Relaxed surfaces of ScGaO3 (P63/mmc)

Miller indices refer to the conventional cell with roughly a = 3.3 Å, c = 11.7 Å. A slab's termination, or an adsorbate's site, needn't be the most stable one. Unless it was free, the lattice is the bulk crystal's, which may come from another functional.

A (10-10) slab (8 Ga, 24 O and 8 Sc atoms), relaxed in r2SCAN with the first 14 atoms held:
40
Lattice="3.286 0 0 0 11.7549 0 0 0 25.3345" pbc="T T F"
Sc 0 0 11.244
O 0 2.939 11.244
Sc 0 5.877 11.244
O 0 8.816 11.244
O 1.643 0.989 12.193
Ga 1.643 2.939 12.193
O 1.643 4.889 12.193
O 0 6.866 13.142
Ga 0 8.816 13.142
O 0 10.766 13.142
Sc 1.643 0 14.09
O 1.643 2.939 14.09
Sc 1.643 5.877 14.09
O 1.643 8.816 14.09
O 0 6.989 7.405
O 0 10.643 7.405
Ga 0 8.816 7.611
O 1.643 2.939 8.46
Sc 1.643 6.042 8.454
O 1.643 8.816 8.53
Sc 1.643 11.59 8.454
O 0 0.849 9.286
Ga 0 2.939 9.258
O 0 5.029 9.286
O 1.643 6.881 10.331
O 1.643 10.752 10.331
Ga 1.643 8.816 10.381
O 0 1.003 15.004
Ga 0 2.939 14.953
O 0 4.874 15.004
O 1.643 6.726 16.048
O 1.643 10.906 16.048
Ga 1.643 8.816 16.076
O 0 2.939 16.804
Sc 0 0.165 16.881
Sc 0 5.713 16.881
O 0 8.816 16.874
Ga 1.643 2.939 17.723
O 1.643 1.112 17.929
O 1.643 4.766 17.929

A (20-21) slab (16 Ga, 48 O and 16 Sc atoms), relaxed in r2SCAN with the first 34 atoms held:
80
Lattice="3.286 0 0 1.643 23.6815 0 0 0 27.3777" pbc="T T F"
O 1.643 4.056 11.452
Ga 1.643 19.852 11.453
O 3.286 13.903 11.689
O 1.643 21.788 11.688
Sc 3.286 16.821 12.042
O 1.643 11.853 12.396
O 3.286 19.738 12.395
O 3.286 5.904 12.632
Ga 1.643 13.789 12.63
Sc 3.286 22.656 12.748
Ga 3.286 7.84 12.866
O 1.643 15.725 12.865
O 1.643 1.892 13.101
O 3.286 9.776 13.1
Sc 1.643 4.809 13.454
O 1.643 7.726 13.808
O 1.643 23.523 13.809
Ga 3.286 1.778 14.043
O 3.286 17.574 14.044
Sc 1.643 10.644 14.161
O 3.286 3.714 14.277
Ga 3.286 19.51 14.278
O 1.643 13.561 14.514
O 3.286 21.446 14.513
Sc 1.643 16.479 14.867
O 3.286 11.511 15.221
O 1.643 19.396 15.22
O 1.643 5.562 15.457
Ga 3.286 13.447 15.456
Sc 1.643 22.314 15.573
Ga 1.643 7.498 15.691
O 3.286 15.383 15.69
O 3.286 1.55 15.926
O 1.643 9.434 15.925
O 3.286 10.399 7.591
Sc 1.643 11.055 8.357
O 3.286 18.302 8.44
Ga 3.286 20.102 8.73
O 3.286 21.979 8.689
O 1.643 14.632 8.93
Sc 1.643 17.045 9.273
O 3.286 12.226 9.574
Ga 3.286 14.139 9.683
O 1.643 20.241 9.654
O 1.643 6.242 9.836
Sc 1.643 22.683 9.853
O 3.286 16.184 10.128
Ga 1.643 8.062 10.165
O 1.643 9.962 10.181
O 3.286 2.363 10.285
Sc 3.286 5.076 10.669
O 1.643 0.052 10.835
O 3.286 8.051 11.046
Ga 1.643 2.048 11.053
Sc 3.286 11.063 11.226
O 1.643 17.941 11.213
Sc 3.286 4.456 16.233
O 3.286 7.408 16.664
O 3.286 23.161 16.666
Ga 1.643 1.382 16.762
Sc 3.286 10.365 16.915
O 1.643 3.344 17.024
O 1.643 17.109 17.044
Ga 1.643 19.123 17.185
O 3.286 13.343 17.293
O 1.643 21.189 17.302
Sc 3.286 15.874 17.665
O 1.643 11.26 17.99
O 3.286 19.331 18.034
Ga 1.643 13.093 18.165
Sc 3.286 21.833 18.306
O 3.286 4.957 18.472
Ga 3.286 6.853 18.534
O 1.643 1.352 18.634
O 1.643 14.878 18.643
Sc 1.643 3.625 19.045
O 1.643 7.412 19.066
O 1.643 22.832 19.43
Ga 3.286 0.954 19.513
O 3.286 2.736 20.054

A (10-11) slab (16 Ga, 48 O and 16 Sc atoms), relaxed in r2SCAN with the first 30 atoms held:
80
Lattice="6.572 0 0 1.643 12.0945 0 0 0 25.9635" pbc="T T F"
O 3.286 0.068 11.37
O 6.572 0.068 11.37
Ga 3.286 8.122 11.368
Ga 6.572 8.122 11.368
Sc 1.643 5.043 11.599
Sc 4.929 5.043 11.599
Ga 3.286 1.963 11.829
Ga 6.572 1.963 11.829
O 3.286 10.018 11.827
O 6.572 10.018 11.827
O 3.286 3.859 12.288
O 6.572 3.859 12.288
O 1.643 7.899 12.29
O 4.929 7.899 12.29
Sc 1.643 10.755 12.982
Sc 4.929 10.755 12.982
O 3.286 1.517 13.673
O 6.572 1.517 13.673
O 1.643 5.557 13.675
O 4.929 5.557 13.675
Ga 1.643 7.453 14.134
Ga 4.929 7.453 14.134
O 3.286 11.493 14.136
O 6.572 11.493 14.136
Sc 3.286 4.373 14.365
Sc 6.572 4.373 14.365
Ga 1.643 1.294 14.595
Ga 4.929 1.294 14.595
O 1.643 9.348 14.593
O 4.929 9.348 14.593
Sc 6.592 0.557 7.828
O 1.742 6.997 8.026
O 6.603 2.639 8.078
O 4.835 7.005 8.114
O 3.291 3.315 8.32
Ga 1.669 8.74 8.621
O 1.617 10.625 8.638
O 4.926 0.803 8.73
O 1.651 0.741 8.802
Sc 3.289 5.566 8.808
Ga 4.903 8.702 8.765
Ga 1.673 2.736 9.044
Ga 4.932 2.761 9.02
Sc 6.594 6.071 8.974
O 5.037 10.487 9.075
O 1.49 4.696 9.475
O 5.105 4.683 9.469
O 6.632 8.342 9.519
O 3.222 8.756 9.628
Sc 3.364 11.263 10.105
Sc 6.508 11.501 10.192
O 3.292 6.228 10.811
O 1.649 2.347 10.937
O 4.925 2.291 10.92
O 6.569 6.253 11.007
O 4.932 3.163 14.957
O 3.28 7.069 15.027
O 6.576 7.125 15.044
O 1.637 3.189 15.153
Sc 6.636 10.01 15.772
Sc 3.208 10.248 15.858
O 1.707 0.66 16.336
O 4.869 1.074 16.444
O 3.439 4.72 16.488
O 6.396 4.733 16.494
Ga 3.256 6.68 16.919
Ga 6.569 6.655 16.943
O 1.535 11.024 16.888
Sc 4.907 3.345 16.989
Ga 6.598 0.714 17.198
Sc 1.64 3.85 17.156
O 6.575 8.613 17.233
O 3.278 8.675 17.162
Ga 3.26 0.676 17.343
O 4.955 10.886 17.326
O 1.638 6.101 17.644
O 6.666 2.412 17.849
O 3.187 2.419 17.937
O 4.898 6.778 17.886
Sc 4.909 8.859 18.136

A (0001) slab (4 Ga, 12 O and 4 Sc atoms), relaxed in r2SCAN with the first 8 atoms held:
20
Lattice="3.286 0 0 0 5.6915 0 0 0 26.6549" pbc="T T F"
O 0 1.897 11.377
O 1.643 4.743 11.377
O 0 0 13.327
Ga 0 1.897 13.327
O 1.643 2.846 13.327
Ga 1.643 4.743 13.327
O 0 1.897 15.278
O 1.643 4.743 15.278
O 0 0.276 6.854
Ga 1.643 0.378 7.572
O 1.643 0.903 9.311
O 0 3.853 9.433
Sc 1.643 2.911 10.296
Sc 0 5.654 10.49
Sc 1.643 2.808 16.165
Sc 0 0.066 16.359
O 1.643 1.007 17.222
O 0 3.748 17.344
Ga 0 3.224 19.083
O 1.643 3.122 19.8

A (0001) slab (8 Ga, 24 O and 8 Sc atoms), relaxed in r2SCAN:
40
Lattice="3.286 0 0 0 11.383 0 0 0 26.6549" pbc="T T F"
O 0 10.713 6.893
O 1.643 8.499 6.999
Ga 1.643 10.634 7.58
Ga 0 8.206 7.692
O 0 1.792 9.382
O 1.643 4.735 9.382
O 0 7.666 9.387
O 1.643 10.429 9.397
Sc 1.643 2.814 10.125
Sc 0 5.552 10.284
Sc 0 0.112 10.5
Sc 1.643 8.538 10.697
O 0 3.733 11.345
O 1.643 0.999 11.424
O 1.643 6.603 11.359
O 0 9.526 11.411
O 1.643 8.534 13.149
Ga 0 3.785 13.224
O 0 5.675 13.35
Ga 1.643 6.621 13.298
O 0 11.366 13.305
Ga 1.643 0.93 13.357
Ga 0 9.476 13.431
O 1.643 2.843 13.506
O 0 3.834 15.244
O 1.643 6.691 15.231
O 1.643 0.911 15.296
O 0 9.425 15.31
Sc 1.643 2.846 15.958
Sc 0 5.804 16.155
Sc 0 11.243 16.371
Sc 1.643 8.506 16.53
O 0 1.974 17.268
O 1.643 4.737 17.258
O 0 7.483 17.273
O 1.643 10.427 17.273
Ga 0 2.514 18.963
Ga 1.643 4.943 19.075
O 1.643 2.808 19.656
O 0 5.022 19.762
